Relaxed surfaces of SrCoGe3 (I4mm)

Miller indices refer to the conventional cell with roughly a = 4.3 Å, c = 9.9 Å. A slab's termination, or an adsorbate's site, needn't be the most stable one. Unless it was free, the lattice is the bulk crystal's, which may come from another functional.

A (100) slab (6 Co, 18 Ge and 6 Sr atoms), relaxed in r2SCAN:
30
Lattice="4.3526 0 0 0 9.9048 0 0 0 26.2814" pbc="T T F"
Sr 0 0.02 7.646
Ge 2.176 2.576 7.714
Ge 0 4.169 7.749
Ge 2.176 7.321 7.695
Co 0 6.48 7.901
Co 2.176 1.544 9.836
Ge 2.176 9.14 9.839
Ge 0 2.506 9.882
Sr 2.176 4.994 9.945
Ge 0 7.465 9.961
Sr 0 0.014 12.043
Ge 2.176 2.497 12.006
Ge 0 4.225 12.071
Co 0 6.52 12.117
Ge 2.176 7.434 12.115
Co 2.176 1.568 14.165
Ge 0 2.482 14.166
Sr 2.176 4.967 14.238
Ge 2.176 9.177 14.21
Ge 0 7.45 14.275
Sr 0 0.041 16.336
Ge 2.176 2.512 16.32
Ge 0 4.187 16.442
Co 0 6.497 16.445
Ge 2.176 7.458 16.399
Co 2.176 1.528 18.381
Ge 2.176 9.121 18.532
Ge 0 2.369 18.586
Sr 2.176 4.973 18.635
Ge 0 7.528 18.568

A (101) slab (8 Co, 24 Ge and 8 Sr atoms), relaxed in r2SCAN with the first 18 atoms held:
40
Lattice="5.8308 0 0 -2.5817 8.0761 0 0 0 31.3392" pbc="T T F"
Ge 1.3 1.823 12.681
Ge 2.925 5.861 12.681
Ge 3.575 3.253 13.374
Ge -0.631 7.291 13.374
Co -0.307 2.469 14.297
Co 1.318 6.507 14.297
Ge 5.506 0.131 14.673
Ge 1.3 4.169 14.673
Sr 2.592 1.303 15.67
Sr -1.615 5.341 15.67
Ge -0.325 2.476 16.665
Ge 1.3 6.514 16.665
Ge 1.951 3.907 17.358
Ge -2.255 7.945 17.358
Co 3.9 3.123 18.282
Co -0.307 7.161 18.282
Ge 3.882 0.784 18.658
Ge -0.325 4.822 18.658
Sr -2.546 8.05 7.903
Ge 2.914 1.203 8.694
Ge -1.294 5.192 8.743
Ge -0.683 2.705 9.413
Ge 0.875 6.603 9.438
Co 1.283 1.815 10.285
Co 2.899 5.885 10.315
Ge 2.861 3.544 10.619
Ge -1.272 7.545 10.761
Sr 4.207 0.669 11.72
Sr 0 4.677 11.755
Sr 0.988 1.983 19.571
Sr 2.559 5.967 19.673
Ge -0.32 7.206 20.625
Ge 3.888 3.056 20.682
Ge 4.632 0.653 21.398
Ge 0.193 4.357 21.562
Co 2.264 3.76 22.203
Co -1.913 7.77 22.171
Ge 1.601 1.667 22.698
Ge 3.78 5.468 22.659
Sr 0.897 6.717 23.502

A (112) slab (6 Co, 18 Ge and 6 Sr atoms), relaxed in r2SCAN with the first 10 atoms held:
30
Lattice="5.8308 0 0 0 6.1555 0 0 0 29.6814" pbc="T T F"
Ge 0.326 0 12.928
Ge 3.882 1.539 13.326
Sr 0.967 3.078 13.326
Ge 3.882 4.617 13.326
Co 2.275 0 14.139
Ge 4.533 3.078 15.542
Sr 5.173 0 15.94
Ge 2.257 1.539 15.94
Ge 2.257 4.617 15.94
Co 0.651 3.078 16.753
Ge 3.408 0 7.786
Sr 4.215 3.078 7.974
Ge 1.3 1.472 8.155
Ge 1.3 4.683 8.155
Co 5.43 0 8.874
Ge 1.983 3.078 10.251
Ge 5.485 1.529 10.683
Ge 5.485 4.627 10.683
Sr 2.573 0 10.827
Co 3.916 3.078 11.497
Ge 2.902 0 18.219
Ge 0.679 1.536 18.551
Sr 3.543 3.078 18.55
Ge 0.679 4.619 18.551
Co 4.914 0 19.352
Ge 4.955 1.564 21.05
Ge 1.274 3.078 21.021
Ge 4.955 4.592 21.05
Sr 2.063 0 21.274
Co 3.416 3.078 21.689

A (103) slab (6 Co, 18 Ge and 6 Sr atoms), relaxed in r2SCAN with the first 10 atoms held:
30
Lattice="4.3526 0 0 -2.1763 8.1946 0 0 0 29.9247" pbc="T T F"
Ge 0 2.762 12.961
Co 0 0.463 13.531
Sr 0 5.993 13.619
Ge 2.176 1.028 14.276
Ge 2.176 3.803 14.333
Ge 2.176 7.489 15.591
Sr 0 2.525 16.25
Co 2.176 5.19 16.161
Ge 0 5.755 16.907
Ge 2.176 0.335 16.964
Ge 2.176 1.425 7.657
Sr 2.176 4.714 8.341
Co 0 7.448 8.454
Ge 0 2.432 9.038
Ge 2.176 7.967 8.967
Ge 0 6.197 10.388
Co 0 3.885 10.843
Sr 2.176 1.24 11.045
Ge 2.176 4.471 11.627
Ge 2.176 7.254 11.704
Ge 2.176 4.043 18.244
Co 2.176 1.744 18.77
Sr 2.176 7.239 18.871
Ge 0 2.244 19.538
Ge 0 5.006 19.662
Ge 2.176 0.553 20.793
Co 0 6.489 21.357
Sr 2.176 3.713 21.635
Ge 2.176 6.887 22.098
Ge 0 1.193 22.263
